Relaxed structures from a DFT study of HBr adsorbed on Mo(111)

They can include metastable forms and reference structures, such as a clean host or a free molecule. Learned potentials proposed many of the starting structures, and made any amorphous part.

A slab (BrHMo84), relaxed in rev-vdW-DF2 with the first 42 atoms held:
86
Lattice="11.7814 0 0 -5.8907 10.203 0 0 0 27.5" pbc="T T F"
Mo 9.257 0.486 6
Mo 1.683 1.943 6
Mo 5.891 3.401 6
Mo -1.683 4.859 6
Mo 2.525 6.316 6
Mo 6.732 7.774 6
Mo -0.841 9.231 6
Mo 6.732 0.972 6.909
Mo -0.841 2.429 6.909
Mo 3.366 3.887 6.909
Mo 7.574 5.344 6.909
Mo 0 6.802 6.909
Mo 4.208 8.26 6.909
Mo -3.366 9.717 6.909
Mo 0 0 7.818
Mo 4.208 1.458 7.818
Mo 8.415 2.915 7.818
Mo 0.842 4.373 7.818
Mo 5.049 5.83 7.818
Mo -2.525 7.288 7.818
Mo 1.683 8.745 7.818
Mo 9.257 0.486 8.727
Mo 1.683 1.943 8.727
Mo 5.891 3.401 8.727
Mo -1.683 4.859 8.727
Mo 2.525 6.316 8.727
Mo 6.732 7.774 8.727
Mo -0.841 9.231 8.727
Mo 6.732 0.972 9.636
Mo -0.841 2.429 9.636
Mo 3.366 3.887 9.636
Mo 7.574 5.344 9.636
Mo 0 6.802 9.636
Mo 4.208 8.26 9.636
Mo -3.366 9.717 9.636
Mo 0 0 10.545
Mo 4.208 1.458 10.545
Mo 8.415 2.915 10.545
Mo 0.842 4.373 10.545
Mo 5.049 5.83 10.545
Mo -2.525 7.288 10.545
Mo 1.683 8.745 10.545
Mo 9.255 0.486 11.465
Mo 1.687 1.946 11.463
Mo 5.891 3.402 11.466
Mo -1.683 4.859 11.466
Mo 2.525 6.318 11.466
Mo 6.733 7.773 11.465
Mo -0.841 9.232 11.466
Mo 6.73 0.967 12.403
Mo -0.842 2.422 12.398
Mo 3.366 3.884 12.401
Mo 7.572 5.34 12.403
Mo -0.002 6.797 12.403
Mo 4.208 8.257 12.398
Mo -3.37 9.714 12.399
Mo 11.779 0.002 13.264
Mo 4.204 1.455 13.288
Mo 8.414 2.914 13.289
Mo 0.834 4.37 13.287
Mo 5.042 5.833 13.288
Mo -2.53 7.29 13.288
Mo 1.681 8.744 13.289
Mo 9.257 0.483 14.283
Mo 1.675 1.938 14.288
Mo 5.885 3.399 14.3
Mo -1.692 4.858 14.302
Mo 2.513 6.31 14.296
Mo 6.723 7.779 14.285
Mo -0.846 9.231 14.302
Mo 6.736 0.966 15.024
Mo -0.84 2.411 15.025
Mo 3.357 3.882 15.02
Mo 7.562 5.35 15.023
Mo -0.006 6.798 15.023
Mo 4.205 8.261 15.024
Mo -3.388 9.72 15.026
Mo 4.199 1.454 15.738
Mo 8.405 2.913 15.738
Mo 0.829 4.364 15.739
Mo 5.032 5.828 15.739
Mo -2.532 7.286 15.738
Mo 1.679 8.735 15.74
Mo 0.014 0.024 15.79
Br 5.078 9.323 18.269
H 5.782 10.122 19.295

A slab (BrHMo84), relaxed in rev-vdW-DF2 with the first 42 atoms held:
86
Lattice="11.7814 0 0 -5.8907 10.203 0 0 0 27.5" pbc="T T F"
Mo 9.257 0.486 6
Mo 1.683 1.943 6
Mo 5.891 3.401 6
Mo -1.683 4.859 6
Mo 2.525 6.316 6
Mo 6.732 7.774 6
Mo -0.841 9.231 6
Mo 6.732 0.972 6.909
Mo -0.841 2.429 6.909
Mo 3.366 3.887 6.909
Mo 7.574 5.344 6.909
Mo 0 6.802 6.909
Mo 4.208 8.26 6.909
Mo -3.366 9.717 6.909
Mo 0 0 7.818
Mo 4.208 1.458 7.818
Mo 8.415 2.915 7.818
Mo 0.842 4.373 7.818
Mo 5.049 5.83 7.818
Mo -2.525 7.288 7.818
Mo 1.683 8.745 7.818
Mo 9.257 0.486 8.727
Mo 1.683 1.943 8.727
Mo 5.891 3.401 8.727
Mo -1.683 4.859 8.727
Mo 2.525 6.316 8.727
Mo 6.732 7.774 8.727
Mo -0.841 9.231 8.727
Mo 6.732 0.972 9.636
Mo -0.841 2.429 9.636
Mo 3.366 3.887 9.636
Mo 7.574 5.344 9.636
Mo 0 6.802 9.636
Mo 4.208 8.26 9.636
Mo -3.366 9.717 9.636
Mo 0 0 10.545
Mo 4.208 1.458 10.545
Mo 8.415 2.915 10.545
Mo 0.842 4.373 10.545
Mo 5.049 5.83 10.545
Mo -2.525 7.288 10.545
Mo 1.683 8.745 10.545
Mo 9.257 0.486 11.466
Mo 1.682 1.944 11.465
Mo 5.894 3.404 11.463
Mo -1.682 4.859 11.466
Mo 2.524 6.317 11.467
Mo 6.733 7.775 11.466
Mo -0.841 9.23 11.465
Mo 6.728 0.968 12.399
Mo -0.843 2.425 12.403
Mo 3.366 3.879 12.399
Mo 7.573 5.341 12.401
Mo -0.002 6.797 12.403
Mo 4.205 8.255 12.403
Mo -3.366 9.715 12.398
Mo 4.205 1.459 13.264
Mo 8.412 2.913 13.288
Mo 0.84 4.372 13.289
Mo 5.042 5.828 13.287
Mo -2.531 7.29 13.288
Mo 1.678 8.747 13.288
Mo 5.888 10.201 13.288
Mo 9.252 0.485 14.302
Mo 1.683 1.94 14.284
Mo 5.882 3.395 14.288
Mo -1.689 4.856 14.3
Mo 2.515 6.315 14.302
Mo 6.72 7.768 14.297
Mo -0.851 9.236 14.285
Mo 6.711 0.975 15.026
Mo -0.838 2.424 15.024
Mo 3.368 3.869 15.025
Mo 7.564 5.339 15.02
Mo -0.012 6.807 15.023
Mo 4.201 8.255 15.023
Mo -3.368 9.718 15.024
Mo 8.406 2.91 15.738
Mo 0.832 4.37 15.738
Mo 5.036 5.821 15.739
Mo -2.542 7.286 15.739
Mo 1.675 8.744 15.738
Mo 5.886 10.192 15.74
Mo 4.221 1.481 15.79
Br 3.415 0.565 18.271
H 4.112 1.367 19.3

A slab (BrHMo84), relaxed in rev-vdW-DF2 with the first 42 atoms held:
86
Lattice="11.7814 0 0 -5.8907 10.203 0 0 0 27.5" pbc="T T F"
Mo 9.257 0.486 6
Mo 1.683 1.943 6
Mo 5.891 3.401 6
Mo -1.683 4.859 6
Mo 2.525 6.316 6
Mo 6.732 7.774 6
Mo -0.841 9.231 6
Mo 6.732 0.972 6.909
Mo -0.841 2.429 6.909
Mo 3.366 3.887 6.909
Mo 7.574 5.344 6.909
Mo 0 6.802 6.909
Mo 4.208 8.26 6.909
Mo -3.366 9.717 6.909
Mo 0 0 7.818
Mo 4.208 1.458 7.818
Mo 8.415 2.915 7.818
Mo 0.842 4.373 7.818
Mo 5.049 5.83 7.818
Mo -2.525 7.288 7.818
Mo 1.683 8.745 7.818
Mo 9.257 0.486 8.727
Mo 1.683 1.943 8.727
Mo 5.891 3.401 8.727
Mo -1.683 4.859 8.727
Mo 2.525 6.316 8.727
Mo 6.732 7.774 8.727
Mo -0.841 9.231 8.727
Mo 6.732 0.972 9.636
Mo -0.841 2.429 9.636
Mo 3.366 3.887 9.636
Mo 7.574 5.344 9.636
Mo 0 6.802 9.636
Mo 4.208 8.26 9.636
Mo -3.366 9.717 9.636
Mo 0 0 10.545
Mo 4.208 1.458 10.545
Mo 8.415 2.915 10.545
Mo 0.842 4.373 10.545
Mo 5.049 5.83 10.545
Mo -2.525 7.288 10.545
Mo 1.683 8.745 10.545
Mo 9.257 0.486 11.466
Mo 1.684 1.944 11.466
Mo 5.891 3.402 11.467
Mo -1.681 4.855 11.464
Mo 2.525 6.317 11.466
Mo 6.731 7.774 11.465
Mo -0.84 9.233 11.465
Mo 6.731 0.967 12.403
Mo -0.843 2.422 12.401
Mo 3.365 3.882 12.403
Mo 7.575 5.341 12.399
Mo -0.004 6.797 12.398
Mo 4.206 8.255 12.403
Mo -3.366 9.709 12.397
Mo 4.201 1.454 13.288
Mo 8.409 2.914 13.288
Mo 0.838 4.374 13.288
Mo 5.048 5.828 13.289
Mo -2.528 7.283 13.263
Mo 1.677 8.742 13.289
Mo 5.89 10.201 13.289
Mo 9.25 0.482 14.301
Mo 1.675 1.946 14.298
Mo 5.884 3.396 14.303
Mo -1.691 4.859 14.29
Mo 2.521 6.314 14.301
Mo 6.733 7.77 14.283
Mo -0.852 9.222 14.283
Mo 6.719 0.962 15.023
Mo -0.848 2.428 15.021
Mo 3.36 3.884 15.024
Mo 7.581 5.352 15.027
Mo -0.022 6.799 15.026
Mo 4.212 8.257 15.023
Mo -3.369 9.706 15.022
Mo 11.779 0.001 15.74
Mo 4.19 1.452 15.74
Mo 8.406 2.911 15.738
Mo 0.832 4.373 15.738
Mo 5.042 5.823 15.739
Mo 1.677 8.739 15.738
Mo -2.52 7.247 15.791
Br -2.955 8.379 18.278
H -2.598 7.375 19.303

A slab (BrHMo84), relaxed in rev-vdW-DF2 with the first 42 atoms held:
86
Lattice="11.7814 0 0 -5.8907 10.203 0 0 0 27.5" pbc="T T F"
Mo 9.257 0.486 6
Mo 1.683 1.943 6
Mo 5.891 3.401 6
Mo -1.683 4.859 6
Mo 2.525 6.316 6
Mo 6.732 7.774 6
Mo -0.841 9.231 6
Mo 6.732 0.972 6.909
Mo -0.841 2.429 6.909
Mo 3.366 3.887 6.909
Mo 7.574 5.344 6.909
Mo 0 6.802 6.909
Mo 4.208 8.26 6.909
Mo -3.366 9.717 6.909
Mo 0 0 7.818
Mo 4.208 1.458 7.818
Mo 8.415 2.915 7.818
Mo 0.842 4.373 7.818
Mo 5.049 5.83 7.818
Mo -2.525 7.288 7.818
Mo 1.683 8.745 7.818
Mo 9.257 0.486 8.727
Mo 1.683 1.943 8.727
Mo 5.891 3.401 8.727
Mo -1.683 4.859 8.727
Mo 2.525 6.316 8.727
Mo 6.732 7.774 8.727
Mo -0.841 9.231 8.727
Mo 6.732 0.972 9.636
Mo -0.841 2.429 9.636
Mo 3.366 3.887 9.636
Mo 7.574 5.344 9.636
Mo 0 6.802 9.636
Mo 4.208 8.26 9.636
Mo -3.366 9.717 9.636
Mo 0 0 10.545
Mo 4.208 1.458 10.545
Mo 8.415 2.915 10.545
Mo 0.842 4.373 10.545
Mo 5.049 5.83 10.545
Mo -2.525 7.288 10.545
Mo 1.683 8.745 10.545
Mo 9.257 0.486 11.466
Mo 1.679 1.945 11.463
Mo 5.892 3.402 11.465
Mo -1.683 4.859 11.466
Mo 2.525 6.317 11.466
Mo 6.733 7.775 11.466
Mo -0.84 9.23 11.466
Mo 6.727 0.967 12.397
Mo -0.845 2.426 12.401
Mo 3.365 3.88 12.399
Mo 7.572 5.34 12.403
Mo -0.002 6.797 12.404
Mo 4.206 8.254 12.403
Mo -3.366 9.716 12.399
Mo 4.199 1.457 13.264
Mo 8.409 2.911 13.289
Mo 0.838 4.373 13.288
Mo 5.041 5.827 13.288
Mo -2.532 7.29 13.289
Mo 1.678 8.747 13.288
Mo 5.888 10.201 13.288
Mo 9.254 0.483 14.297
Mo 1.679 1.942 14.289
Mo 5.878 3.394 14.283
Mo -1.691 4.857 14.301
Mo 2.514 6.315 14.303
Mo 6.723 7.77 14.301
Mo -0.853 9.236 14.284
Mo 6.719 0.97 15.022
Mo -0.845 2.427 15.021
Mo 3.362 3.867 15.025
Mo 7.562 5.333 15.023
Mo -0.009 6.808 15.023
Mo 4.202 8.256 15.024
Mo -3.364 9.728 15.028
Mo 8.407 2.903 15.739
Mo 0.832 4.369 15.738
Mo 5.038 5.825 15.738
Mo -2.536 7.282 15.738
Mo 1.678 8.749 15.739
Mo 5.885 10.199 15.739
Mo 4.162 1.46 15.79
Br 5.343 1.205 18.279
H 4.297 1.402 19.305
